Relaxed structures from a DFT study of Bi on Hf's site in HfZrO4 (P-1)

They can include metastable forms and reference structures, such as a clean host or a free molecule. Learned potentials proposed many of the starting structures, and made any amorphous part.

A periodic cell (BiHf11O48Zr12, charge +1), relaxed in r2SCAN:
72
Lattice="-6.0065 5.1987 -5.2178 -6.0416 -5.2094 -5.2139 -3.3502 0.0228 10.493" pbc="T T T"
O -8.527 -0.867 -7.014
Zr -10.273 0.195 -6.693
Hf -7.386 -2.379 -6.312
Hf -7.352 2.798 -6.305
O -9.08 1.736 -6.024
O -10.92 -1.289 -5.299
O -6.282 -3.934 -5.105
O -11.398 1.269 -5.078
O -6.259 1.275 -5.109
O -8.106 -1.74 -4.406
O -8.099 3.449 -4.405
Hf -9.83 -2.815 -4.1
Hf -9.828 2.39 -4.128
Zr -12.053 -0.23 -3.669
Zr -6.952 -0.192 -3.695
O -8.664 0.875 -3.41
O -10.457 -1.354 -2.687
O -5.352 -1.361 -2.702
O -5.319 3.834 -2.709
O -5.85 -3.855 -2.454
O -5.819 1.344 -2.479
O -10.956 1.36 -2.471
O -7.622 -0.857 -1.764
O -2.509 -0.88 -1.794
O -7.618 4.332 -1.768
O -12.763 -0.87 -1.744
Zr -14.504 0.189 -1.481
Zr -9.369 0.221 -1.48
Zr -4.226 0.232 -1.492
Hf -6.453 2.807 -1.058
Hf -6.49 -2.388 -1.035
O -8.198 -3.453 -0.765
O -3.039 1.744 -0.798
O -8.181 1.75 -0.783
O -10.017 -1.272 -0.067
O -4.904 -1.272 -0.096
O -10.496 1.282 0.141
O -5.356 1.287 0.139
O -7.206 3.467 0.836
O -12.339 -1.742 0.869
O -7.214 -1.739 0.855
Hf -8.934 -2.806 1.137
Hf -8.927 2.401 1.116
Zr -0.913 -0.251 1.536
Zr -6.022 -0.206 1.545
Zr -11.128 -0.221 1.551
O -7.781 -4.332 1.837
O -7.755 0.887 1.824
O -2.621 0.879 1.815
O -12.908 0.829 1.853
O -9.572 -1.345 2.546
O -4.43 -1.348 2.515
O -9.55 3.865 2.544
O -10.087 -3.838 2.79
O -10.063 1.373 2.762
O -4.926 1.364 2.762
O -6.736 -0.859 3.472
Zr -3.34 0.24 3.736
Zr -8.458 0.257 3.735
Hf -5.529 -2.369 4.127
Hf -5.552 2.824 4.18
O -7.284 -3.447 4.428
O -7.282 1.764 4.459
O -4.012 -1.26 5.139
O -9.139 -1.243 5.161
O -9.127 3.941 5.164
O -4.467 1.3 5.38
O -6.243 -1.75 6.071
Bi -8.036 -2.777 6.341
Hf -8.03 2.406 6.359
Zr -5.115 -0.166 6.8
O -6.873 0.875 7.062

A periodic cell (BiHf11O48Zr12, charge -1), relaxed in r2SCAN:
72
Lattice="-6.0065 5.1987 -5.2178 -6.0416 -5.2094 -5.2139 -3.3502 0.0228 10.493" pbc="T T T"
O -8.51 -0.884 -6.962
Zr -10.255 0.203 -6.693
Hf -7.365 -2.398 -6.29
Hf -7.333 2.826 -6.284
O -9.069 1.762 -6.014
O -10.925 -1.279 -5.291
O -6.396 -4.02 -5.205
O -6.26 1.325 -5.079
O -11.37 1.288 -5.033
O -8.101 -1.77 -4.357
O -8.077 3.468 -4.391
Hf -9.827 -2.815 -4.098
Hf -9.808 2.403 -4.104
Zr -12.047 -0.22 -3.658
Zr -6.938 -0.2 -3.666
O -8.645 0.888 -3.398
O -10.466 -1.357 -2.688
O -5.302 3.842 -2.696
O -5.433 -1.219 -2.546
O -10.934 1.36 -2.467
O -5.824 1.391 -2.472
O -5.923 -3.927 -2.338
O -7.715 -0.901 -1.75
O -2.498 -0.857 -1.774
O -7.628 4.309 -1.771
O -12.766 -0.877 -1.739
Zr -14.505 0.232 -1.474
Zr -9.376 0.223 -1.471
Zr -4.244 0.227 -1.482
Hf -6.451 2.822 -1.058
Hf -6.472 -2.376 -1.032
O -8.203 -3.441 -0.765
O -8.168 1.743 -0.77
O -3.081 1.792 -0.804
O -10.031 -1.28 -0.072
O -4.881 -1.269 -0.039
O -5.372 1.28 0.149
O -10.484 1.281 0.16
O -12.314 -1.78 0.882
O -7.212 -1.737 0.864
O -7.185 3.454 0.852
Hf -8.941 -2.802 1.128
Hf -8.927 2.412 1.12
Zr -0.868 -0.209 1.534
Zr -11.135 -0.231 1.587
Zr -6.024 -0.203 1.568
O -7.795 -4.355 1.793
O -7.758 0.889 1.82
O -2.629 0.867 1.802
O -12.87 0.725 1.894
O -9.55 -1.341 2.537
O -4.431 -1.345 2.537
O -9.54 3.87 2.559
O -10.07 -3.803 2.746
O -10.061 1.389 2.782
O -4.929 1.366 2.761
O -6.739 -0.844 3.488
Zr -3.321 0.241 3.734
Zr -8.484 0.269 3.75
Hf -5.524 -2.36 4.143
Hf -5.56 2.826 4.178
O -7.239 -3.465 4.321
O -7.282 1.764 4.466
O -3.891 -1.251 5.124
O -9.259 -1.132 5.108
O -9.081 3.931 5.179
O -4.473 1.295 5.364
O -6.101 -1.714 6.034
Bi -7.998 -2.752 6.373
Hf -8.028 2.413 6.382
Zr -5.092 -0.163 6.798
O -6.882 0.857 7.061

A periodic cell (BiHf11O48Zr12, atomic moments summing to 0.9 μB), relaxed in r2SCAN:
72
Lattice="-6.0065 5.1987 -5.2178 -6.0416 -5.2094 -5.2139 -3.3502 0.0228 10.493" pbc="T T T"
O -8.511 -0.868 -6.978
Zr -10.262 0.199 -6.689
Hf -7.369 -2.386 -6.292
Hf -7.341 2.816 -6.289
O -9.076 1.756 -6.022
O -10.922 -1.281 -5.29
O -6.337 -3.974 -5.153
O -11.381 1.28 -5.051
O -6.26 1.305 -5.09
O -8.1 -1.756 -4.372
O -8.085 3.461 -4.393
Hf -9.827 -2.813 -4.098
Hf -9.815 2.399 -4.115
Zr -12.05 -0.221 -3.659
Zr -6.943 -0.194 -3.679
O -8.656 0.88 -3.403
O -10.46 -1.353 -2.683
O -5.31 3.838 -2.696
O -5.394 -1.285 -2.616
O -10.944 1.364 -2.463
O -5.822 1.369 -2.47
O -5.888 -3.893 -2.388
O -2.501 -0.86 -1.779
O -7.621 4.325 -1.764
O -12.758 -0.863 -1.732
O -7.663 -0.87 -1.748
Zr -14.501 0.216 -1.469
Zr -9.372 0.224 -1.471
Zr -4.236 0.231 -1.483
Hf -6.453 2.816 -1.053
Hf -6.48 -2.38 -1.028
O -8.201 -3.443 -0.763
O -8.177 1.751 -0.775
O -3.061 1.775 -0.804
O -10.021 -1.274 -0.065
O -4.891 -1.266 -0.062
O -5.364 1.286 0.149
O -10.488 1.28 0.153
O -12.319 -1.77 0.888
O -7.208 -1.741 0.87
O -7.192 3.46 0.852
Hf -8.935 -2.802 1.137
Hf -8.927 2.409 1.121
Zr -0.886 -0.225 1.539
Zr -11.13 -0.226 1.574
Zr -6.024 -0.2 1.56
O -7.79 -4.347 1.817
O -7.76 0.886 1.825
O -2.627 0.872 1.81
O -12.895 0.757 1.87
O -9.559 -1.341 2.545
O -4.43 -1.344 2.53
O -9.543 3.872 2.557
O -10.079 -3.818 2.77
O -10.061 1.382 2.776
O -4.927 1.369 2.764
O -6.731 -0.842 3.49
Zr -3.327 0.242 3.738
Zr -8.471 0.264 3.75
Hf -5.523 -2.361 4.139
Hf -5.556 2.827 4.185
O -7.263 -3.444 4.374
O -7.285 1.772 4.461
O -3.949 -1.253 5.135
O -9.196 -1.18 5.141
O -9.1 3.941 5.177
O -4.469 1.299 5.373
O -6.153 -1.739 6.064
Bi -8.003 -2.761 6.359
Hf -8.029 2.412 6.374
Zr -5.102 -0.159 6.802
O -6.884 0.857 7.058

A periodic cell (BiHf23O96Zr24, charge +1), relaxed in r2SCAN:
144
Lattice="4.2063 -10.4216 -5.2528 -4.2767 -10.3946 5.2606 -6.9153 -0.0147 -10.4522" pbc="T T T"
Zr -3.626 -10.687 -14.169
O -2.516 -9.083 -12.944
O -4.328 -11.306 -12.255
O -4.299 -6.088 -12.259
Zr -0.924 -10.228 -11.964
Hf -3.157 -12.825 -11.548
Hf -3.163 -7.616 -11.526
O -4.88 -13.889 -11.268
O -4.87 -8.691 -11.262
O -6.741 -16.893 -10.567
O -6.724 -11.709 -10.566
O -1.588 -11.709 -10.576
O -6.702 -6.5 -10.566
O -6.696 -1.29 -10.571
O -2.058 -9.153 -10.349
O -3.911 -12.176 -9.647
O -3.898 -6.966 -9.647
Bi -5.637 -18.419 -9.383
Hf -5.633 -13.243 -9.367
Hf -5.618 -8.043 -9.369
Hf -0.485 -8.033 -9.388
Hf -5.591 -2.827 -9.368
Zr -7.905 -15.819 -8.927
Zr -2.703 -15.813 -8.92
Zr -7.847 -10.653 -8.933
Zr -2.718 -10.651 -8.939
Zr -7.826 -5.439 -8.927
Zr -2.697 -5.439 -8.947
O -4.464 -14.768 -8.663
O -4.449 -9.555 -8.661
O 0.681 -9.549 -8.685
O -4.427 -4.341 -8.663
O -1.128 -11.781 -7.964
O -6.235 -6.577 -7.952
O -1.115 -6.574 -7.973
O -6.3 -16.976 -7.934
O -6.265 -11.784 -7.949
O -6.233 -1.372 -7.944
O -6.767 -14.277 -7.712
O -1.633 -14.272 -7.731
O -6.752 -9.065 -7.725
O -1.619 -9.067 -7.735
O -6.731 -3.861 -7.715
O -3.455 -16.499 -7.023
O -8.572 -11.293 -7.008
O -3.431 -11.294 -7.018
O 1.698 -11.295 -7.045
O -8.543 -6.093 -7.001
O -3.415 -6.083 -7.023
Zr -0.038 -10.202 -6.761
Zr -5.168 -15.385 -6.725
Zr -5.16 -10.202 -6.741
Zr -5.139 -4.981 -6.741
Hf -2.287 -18.017 -6.316
Hf -7.402 -12.81 -6.296
Hf -2.26 -12.804 -6.312
Hf -7.33 -7.596 -6.343
Hf -2.252 -7.605 -6.321
O 1.161 -8.681 -6.055
O -4.016 -19.084 -6.033
O -9.126 -13.875 -6.01
O -3.981 -13.878 -6.029
O -9.085 -8.676 -6.046
O -3.977 -8.672 -6.035
O -3.953 -3.463 -6.033
O -0.679 -6.495 -5.35
O -5.855 -16.891 -5.332
O -0.716 -16.903 -5.345
O -5.824 -11.698 -5.329
O -0.696 -11.696 -5.347
O -5.819 -6.484 -5.333
O -6.304 -14.335 -5.098
O -1.178 -14.345 -5.119
O -6.292 -9.14 -5.11
O -1.157 -9.137 -5.12
O -6.268 -3.924 -5.095
O -1.149 -3.932 -5.125
O 2.138 -6.956 -4.45
O -3.039 -17.36 -4.418
O -8.143 -12.152 -4.397
O -3.014 -12.156 -4.416
O 2.11 -12.169 -4.435
O -8.051 -6.964 -4.406
O -3.003 -6.953 -4.418
O -2.984 -1.741 -4.425
Hf -4.732 -13.229 -4.126
Hf 0.382 -13.231 -4.149
Hf -4.722 -8.023 -4.13
Hf 0.409 -8.028 -4.149
Hf -4.694 -2.816 -4.127
Zr -1.845 -15.839 -3.714
Zr -6.922 -10.646 -3.702
Zr -1.826 -10.633 -3.709
Zr -1.805 -5.434 -3.713
O -3.576 -14.745 -3.426
O 1.564 -14.745 -3.449
O -8.699 -9.587 -3.398
O -3.558 -9.537 -3.426
O 1.58 -9.544 -3.444
O -3.538 -4.337 -3.426
O -0.262 -16.972 -2.73
O -5.366 -11.765 -2.716
O -0.242 -11.769 -2.732
O -5.35 -6.56 -2.709
O -0.215 -6.566 -2.735
O -0.766 -19.468 -2.492
O -5.879 -14.254 -2.48
O -0.743 -14.26 -2.504
O -5.862 -9.055 -2.484
O -0.727 -9.055 -2.501
O -0.714 -3.851 -2.501
O -2.568 -16.484 -1.791
O -7.672 -11.272 -1.776
O -2.543 -11.28 -1.786
O -2.519 -6.079 -1.787
Zr -4.303 -15.389 -1.501
Zr 0.852 -15.381 -1.541
Zr -4.271 -10.181 -1.5
Zr 0.846 -10.195 -1.525
Zr -4.248 -4.989 -1.499
Zr 0.866 -4.984 -1.517
Hf -1.425 -17.997 -1.104
Hf -6.509 -12.792 -1.065
Hf -1.384 -12.801 -1.087
Hf -1.358 -7.596 -1.083
Hf -1.349 -2.395 -1.089
O -3.104 -13.874 -0.796
O -3.081 -8.662 -0.793
O -3.066 -3.462 -0.796
O -4.942 -11.681 -0.094
O -0.313 -19.544 0.115
O -0.293 -14.34 0.111
O -5.401 -9.121 0.138
O -0.273 -9.138 0.113
O -0.252 -3.925 0.117
O -2.131 -12.151 0.816
O -2.106 -6.944 0.822
Hf -3.86 -13.213 1.098
Hf -3.828 -8.011 1.107
Zr -6.075 -10.616 1.542
O -2.695 -14.73 1.813
O -2.665 -9.537 1.807
O -4.484 -11.755 2.519
Zr -3.393 -10.213 3.701

A periodic cell (BiHf23O96Zr24, charge -1), relaxed in r2SCAN:
144
Lattice="4.2063 -10.4216 -5.2528 -4.2767 -10.3946 5.2606 -6.9153 -0.0147 -10.4522" pbc="T T T"
Zr -3.589 -10.646 -14.175
O -2.59 -9.165 -12.837
O -4.353 -11.333 -12.259
O -4.397 -6.13 -12.25
Zr -0.914 -10.227 -11.974
Hf -3.158 -12.817 -11.551
Hf -3.15 -7.606 -11.533
O -4.877 -13.885 -11.257
O -4.878 -8.685 -11.251
O -6.72 -11.687 -10.557
O -1.579 -11.712 -10.573
O -6.715 -6.496 -10.552
O -6.655 -1.316 -10.56
O -2.032 -9.143 -10.311
O -3.9 -12.164 -9.644
O -3.892 -6.96 -9.642
Bi -5.593 -18.391 -9.36
Hf -5.629 -13.233 -9.352
Hf -5.613 -8.04 -9.367
Hf -0.473 -8.032 -9.377
Hf -5.587 -2.831 -9.364
Zr -7.896 -15.823 -8.906
Zr -2.686 -15.813 -8.936
Zr -7.848 -10.642 -8.925
Zr -2.702 -10.643 -8.938
Zr -7.833 -5.436 -8.918
Zr -2.68 -5.445 -8.938
O -4.469 -14.768 -8.663
O 0.689 -9.558 -8.687
O -4.426 -9.544 -8.659
O -4.417 -4.353 -8.665
O -1.116 -11.773 -7.962
O -6.238 -6.569 -7.955
O -1.096 -6.578 -7.954
O -6.247 -11.756 -7.946
O -6.227 -1.391 -7.935
O -6.391 -16.837 -7.789
O -1.613 -14.25 -7.721
O -6.77 -14.223 -7.708
O -6.722 -9.066 -7.737
O -1.605 -9.065 -7.717
O -6.728 -3.866 -7.709
O -3.455 -16.493 -7.026
O -8.572 -11.304 -7.013
O -3.416 -11.285 -7.012
O 1.71 -11.281 -7.036
O -8.55 -6.075 -6.996
O -3.389 -6.083 -7.02
Zr -0.025 -10.194 -6.752
Zr -5.19 -15.394 -6.724
Zr -5.153 -10.196 -6.739
Zr -5.123 -4.98 -6.741
Hf -2.289 -18.007 -6.329
Hf -7.403 -12.795 -6.293
Hf -2.256 -12.799 -6.306
Hf -7.329 -7.585 -6.34
Hf -2.234 -7.603 -6.309
O -9.045 -8.695 -6.155
O 1.126 -8.647 -6.066
O -4.012 -19.072 -6.038
O -9.12 -13.88 -6.006
O -3.973 -13.863 -6.03
O -3.953 -8.675 -6.033
O -3.933 -3.473 -6.02
O -0.717 -16.896 -5.357
O -5.701 -6.471 -5.36
O -5.831 -16.899 -5.283
O -5.812 -11.702 -5.331
O -0.687 -11.69 -5.341
O -0.673 -6.484 -5.339
O -6.296 -14.344 -5.095
O -1.167 -14.337 -5.111
O -6.271 -9.145 -5.115
O -1.16 -9.14 -5.106
O -6.259 -3.916 -5.096
O -1.131 -3.934 -5.112
O -3.025 -17.36 -4.421
O -8.116 -12.194 -4.378
O -3.005 -12.154 -4.406
O 2.122 -12.151 -4.434
O -2.981 -6.961 -4.402
O 2.126 -6.966 -4.425
O -7.904 -6.937 -4.446
O -2.962 -1.759 -4.398
Hf -4.727 -13.229 -4.131
Hf 0.4 -13.218 -4.147
Hf -4.72 -8.016 -4.138
Hf 0.414 -8.025 -4.139
Hf -4.686 -2.81 -4.124
Zr -1.838 -15.841 -3.711
Zr -6.926 -10.654 -3.675
Zr -1.819 -10.629 -3.7
Zr -1.801 -5.43 -3.704
O 1.561 -14.737 -3.456
O -3.569 -14.741 -3.426
O -8.658 -9.701 -3.363
O 1.571 -9.552 -3.447
O -3.554 -9.54 -3.429
O -3.536 -4.339 -3.424
O -0.26 -16.965 -2.755
O -5.34 -11.777 -2.703
O -0.24 -11.769 -2.725
O -5.336 -6.55 -2.711
O -0.234 -6.565 -2.727
O -0.77 -19.445 -2.544
O -5.868 -14.259 -2.475
O -0.747 -14.251 -2.496
O -0.728 -9.053 -2.491
O -5.853 -9.046 -2.49
O -0.722 -3.839 -2.494
O -2.575 -16.488 -1.801
O -2.537 -11.269 -1.774
O -2.516 -6.064 -1.772
O -7.635 -11.297 -1.722
Zr -4.285 -15.391 -1.498
Zr 0.834 -15.365 -1.528
Zr -4.272 -10.178 -1.504
Zr 0.861 -10.189 -1.521
Zr -4.243 -4.974 -1.494
Zr 0.858 -4.982 -1.509
Hf -1.405 -18.002 -1.09
Hf -6.486 -12.802 -1.05
Hf -1.373 -12.792 -1.072
Hf -1.356 -7.593 -1.076
Hf -1.333 -2.377 -1.075
O -3.096 -13.866 -0.792
O -3.088 -8.646 -0.812
O -3.059 -3.445 -0.796
O 0.049 -16.765 -0.178
O -4.928 -11.678 -0.084
O -0.432 -19.627 0.004
O -0.292 -14.281 0.137
O -5.408 -9.123 0.115
O -0.281 -9.125 0.12
O -0.256 -3.925 0.126
O -2.127 -12.148 0.821
O -2.112 -6.945 0.827
Hf -3.849 -13.209 1.113
Hf -3.838 -8.012 1.097
Zr -6.06 -10.612 1.545
O -2.698 -14.722 1.823
O -2.686 -9.559 1.764
O -4.481 -11.751 2.527
Zr -3.397 -10.174 3.71

A periodic cell (BiHf23O96Zr24, atomic moments summing to 0.9 μB), relaxed in r2SCAN:
144
Lattice="4.2063 -10.4216 -5.2528 -4.2767 -10.3946 5.2606 -6.9153 -0.0147 -10.4522" pbc="T T T"
Zr -3.605 -10.664 -14.173
O -2.555 -9.13 -12.885
O -4.339 -11.318 -12.255
O -4.347 -6.104 -12.252
Zr -0.917 -10.231 -11.967
Hf -3.158 -12.821 -11.551
Hf -3.156 -7.613 -11.528
O -4.881 -13.885 -11.264
O -4.876 -8.686 -11.259
O -6.807 -16.832 -10.601
O -6.722 -11.698 -10.561
O -1.584 -11.711 -10.574
O -6.709 -6.499 -10.56
O -6.673 -1.304 -10.566
O -2.04 -9.148 -10.327
O -3.902 -12.17 -9.644
O -3.892 -6.964 -9.641
Bi -5.609 -18.41 -9.375
Hf -5.629 -13.234 -9.36
Hf -5.613 -8.041 -9.369
Hf -0.477 -8.032 -9.382
Hf -5.586 -2.828 -9.366
Zr -7.901 -15.818 -8.92
Zr -2.688 -15.809 -8.93
Zr -7.848 -10.646 -8.929
Zr -2.708 -10.646 -8.936
Zr -7.829 -5.436 -8.923
Zr -2.686 -5.443 -8.942
O -4.467 -14.773 -8.67
O -4.436 -9.551 -8.661
O 0.687 -9.553 -8.687
O -4.42 -4.348 -8.664
O -1.119 -11.777 -7.963
O -6.234 -6.572 -7.955
O -1.103 -6.577 -7.963
O -6.351 -16.906 -7.861
O -6.257 -11.768 -7.948
O -6.229 -1.383 -7.939
O -6.766 -14.25 -7.712
O -1.621 -14.261 -7.727
O -6.734 -9.065 -7.732
O -1.611 -9.064 -7.725
O -6.727 -3.865 -7.712
O -3.451 -16.495 -7.027
O -8.57 -11.297 -7.01
O -3.421 -11.289 -7.014
O 1.705 -11.288 -7.042
O -8.543 -6.082 -6.997
O -3.4 -6.083 -7.021
Zr -0.031 -10.196 -6.757
Zr -5.179 -15.391 -6.727
Zr -5.154 -10.201 -6.74
Zr -5.128 -4.98 -6.741
Hf -2.286 -18.011 -6.323
Hf -7.4 -12.804 -6.296
Hf -2.256 -12.801 -6.311
Hf -7.325 -7.592 -6.346
Hf -2.242 -7.603 -6.314
O -9.063 -8.682 -6.106
O 1.144 -8.663 -6.062
O -4.013 -19.075 -6.038
O -9.123 -13.877 -6.01
O -3.976 -13.872 -6.034
O -3.964 -8.673 -6.035
O -3.94 -3.467 -6.027
O -0.715 -16.899 -5.353
O -5.76 -6.477 -5.35
O -5.841 -16.894 -5.307
O -5.815 -11.702 -5.331
O -0.69 -11.692 -5.344
O -0.675 -6.488 -5.346
O -6.299 -14.342 -5.097
O -1.171 -14.34 -5.118
O -6.278 -9.143 -5.114
O -1.157 -9.138 -5.113
O -6.261 -3.919 -5.098
O -1.138 -3.934 -5.119
O -3.031 -17.361 -4.42
O -8.124 -12.178 -4.388
O -3.007 -12.155 -4.411
O 2.117 -12.16 -4.434
O -7.963 -6.955 -4.424
O -2.992 -6.955 -4.411
O 2.132 -6.96 -4.439
O -2.972 -1.75 -4.413
Hf -4.728 -13.231 -4.132
Hf 0.393 -13.225 -4.149
Hf -4.719 -8.019 -4.135
Hf 0.413 -8.026 -4.146
Hf -4.688 -2.812 -4.126
Zr -1.839 -15.84 -3.715
Zr -6.921 -10.653 -3.69
Zr -1.821 -10.63 -3.705
Zr -1.801 -5.432 -3.709
O 1.562 -14.742 -3.453
O -3.57 -14.745 -3.429
O -8.68 -9.662 -3.383
O -3.554 -9.537 -3.428
O 1.574 -9.548 -3.446
O -3.535 -4.338 -3.425
O -0.258 -16.97 -2.747
O -5.349 -11.774 -2.711
O -0.24 -11.768 -2.731
O -5.34 -6.556 -2.71
O -0.223 -6.564 -2.731
O -0.767 -19.456 -2.525
O -5.871 -14.256 -2.479
O -0.745 -14.255 -2.501
O -0.727 -9.053 -2.498
O -5.856 -9.049 -2.488
O -0.717 -3.844 -2.498
O -2.57 -16.484 -1.798
O -2.54 -11.274 -1.781
O -2.517 -6.072 -1.781
O -7.648 -11.286 -1.748
Zr -4.293 -15.389 -1.501
Zr 0.841 -15.374 -1.534
Zr -4.271 -10.178 -1.504
Zr 0.855 -10.193 -1.524
Zr -4.244 -4.981 -1.497
Zr 0.862 -4.982 -1.513
Hf -1.412 -18 -1.101
Hf -6.494 -12.797 -1.058
Hf -1.377 -12.795 -1.08
Hf -1.356 -7.594 -1.081
Hf -1.339 -2.385 -1.081
O -3.099 -13.868 -0.795
O -3.083 -8.655 -0.804
O -3.061 -3.453 -0.797
O -4.932 -11.677 -0.09
O -0.373 -19.584 0.053
O -0.29 -14.304 0.125
O -5.403 -9.122 0.125
O -0.276 -9.131 0.115
O -0.252 -3.925 0.123
O -2.129 -12.148 0.819
O -2.107 -6.943 0.823
Hf -3.855 -13.21 1.105
Hf -3.831 -8.011 1.098
Zr -6.066 -10.614 1.541
O -2.699 -14.726 1.817
O -2.675 -9.547 1.783
O -4.482 -11.751 2.522
Zr -3.395 -10.191 3.705

A periodic cell (BiHf11O48Zr12, charge +1), relaxed in HSE06:
72
Lattice="-6.0065 5.1987 -5.2178 -6.0416 -5.2094 -5.2139 -3.3502 0.0228 10.493" pbc="T T T"
O -8.546 -0.867 -7.034
Zr -10.274 0.198 -6.697
Hf -7.387 -2.376 -6.314
Hf -7.356 2.798 -6.306
O -9.082 1.72 -6.016
O -10.923 -1.28 -5.303
O -6.258 -3.926 -5.082
O -11.394 1.26 -5.073
O -6.255 1.262 -5.107
O -8.105 -1.723 -4.418
O -8.095 3.463 -4.409
Hf -9.827 -2.816 -4.1
Hf -9.822 2.388 -4.126
Zr -12.055 -0.228 -3.664
Zr -6.949 -0.198 -3.694
O -8.644 0.877 -3.396
O -5.343 -1.378 -2.729
O -10.47 -1.345 -2.689
O -5.332 3.842 -2.71
O -5.832 -3.864 -2.458
O -10.94 1.349 -2.467
O -5.804 1.328 -2.478
O -12.778 -0.871 -1.757
O -7.626 -0.863 -1.783
O -2.52 -0.882 -1.808
O -7.635 4.324 -1.782
Zr -14.499 0.19 -1.482
Zr -9.361 0.218 -1.485
Zr -4.218 0.229 -1.496
Hf -6.455 2.806 -1.058
Hf -6.49 -2.395 -1.042
O -8.202 -3.469 -0.759
O -8.184 1.736 -0.776
O -3.038 1.73 -0.793
O -10.022 -1.261 -0.07
O -4.907 -1.265 -0.107
O -10.493 1.274 0.144
O -5.351 1.278 0.143
O -7.211 -1.727 0.846
O -7.202 3.48 0.831
O -12.341 -1.722 0.861
Hf -8.933 -2.806 1.138
Hf -8.924 2.399 1.119
Zr -6.026 -0.205 1.546
Zr -0.914 -0.245 1.544
Zr -11.138 -0.213 1.552
O -7.74 0.89 1.841
O -2.607 0.884 1.831
O -7.764 -4.324 1.856
O -12.902 0.87 1.862
O -9.59 -1.333 2.543
O -4.445 -1.339 2.512
O -9.562 3.876 2.542
O -10.075 -3.851 2.795
O -10.051 1.362 2.764
O -4.914 1.353 2.763
O -6.75 -0.865 3.457
Zr -3.339 0.236 3.732
Zr -8.454 0.251 3.732
Hf -5.537 -2.372 4.13
Hf -5.555 2.825 4.178
O -7.295 -3.453 4.455
O -7.287 1.753 4.463
O -4.026 -1.254 5.139
O -9.126 -1.251 5.161
O -9.135 3.953 5.16
O -4.465 1.291 5.385
O -6.278 -1.738 6.072
Bi -8.036 -2.779 6.338
Hf -8.029 2.406 6.359
Zr -5.123 -0.169 6.804
O -6.855 0.885 7.077

A periodic cell (BiHf11O48Zr12, charge -1), relaxed in HSE06:
72
Lattice="-6.0065 5.1987 -5.2178 -6.0416 -5.2094 -5.2139 -3.3502 0.0228 10.493" pbc="T T T"
O -8.524 -0.89 -6.979
Zr -10.254 0.202 -6.7
Hf -7.363 -2.398 -6.284
Hf -7.337 2.828 -6.284
O -9.072 1.748 -6.012
O -10.927 -1.269 -5.295
O -6.381 -4.026 -5.198
O -6.258 1.316 -5.076
O -11.367 1.278 -5.031
O -8.097 -1.757 -4.361
O -8.074 3.483 -4.398
Hf -9.825 -2.816 -4.099
Hf -9.805 2.4 -4.105
Zr -12.05 -0.217 -3.656
Zr -6.936 -0.202 -3.665
O -8.629 0.888 -3.384
O -10.48 -1.345 -2.69
O -5.314 3.855 -2.701
O -5.435 -1.211 -2.553
O -10.921 1.349 -2.461
O -5.813 1.383 -2.469
O -5.906 -3.94 -2.341
O -12.779 -0.875 -1.753
O -7.724 -0.902 -1.765
O -2.517 -0.863 -1.793
O -7.642 4.307 -1.789
Zr -14.503 0.232 -1.472
Zr -9.371 0.22 -1.473
Zr -4.245 0.224 -1.486
Hf -6.454 2.825 -1.059
Hf -6.471 -2.376 -1.038
O -8.207 -3.455 -0.762
O -8.172 1.73 -0.766
O -3.083 1.776 -0.801
O -10.034 -1.27 -0.075
O -4.883 -1.261 -0.042
O -10.482 1.272 0.164
O -5.37 1.27 0.152
O -7.181 3.468 0.848
O -12.312 -1.766 0.877
O -7.207 -1.725 0.858
Hf -8.938 -2.803 1.129
Hf -8.923 2.41 1.121
Zr -0.87 -0.201 1.535
Zr -11.139 -0.231 1.59
Zr -6.027 -0.201 1.57
O -7.78 -4.351 1.812
O -7.745 0.89 1.837
O -2.617 0.87 1.818
O -12.856 0.743 1.9
O -9.564 -1.332 2.535
O -4.446 -1.335 2.535
O -9.555 3.883 2.556
O -10.06 -3.815 2.748
O -10.051 1.377 2.784
O -4.917 1.355 2.763
O -6.754 -0.847 3.476
Zr -3.317 0.237 3.731
Zr -8.485 0.265 3.749
Hf -5.529 -2.36 4.143
Hf -5.563 2.826 4.176
O -7.25 -3.472 4.347
O -7.288 1.751 4.468
O -3.9 -1.243 5.122
O -9.251 -1.127 5.111
O -9.085 3.94 5.175
O -4.471 1.285 5.366
O -6.111 -1.706 6.038
Bi -7.977 -2.754 6.373
Hf -8.028 2.412 6.381
Zr -5.099 -0.162 6.8
O -6.87 0.86 7.073
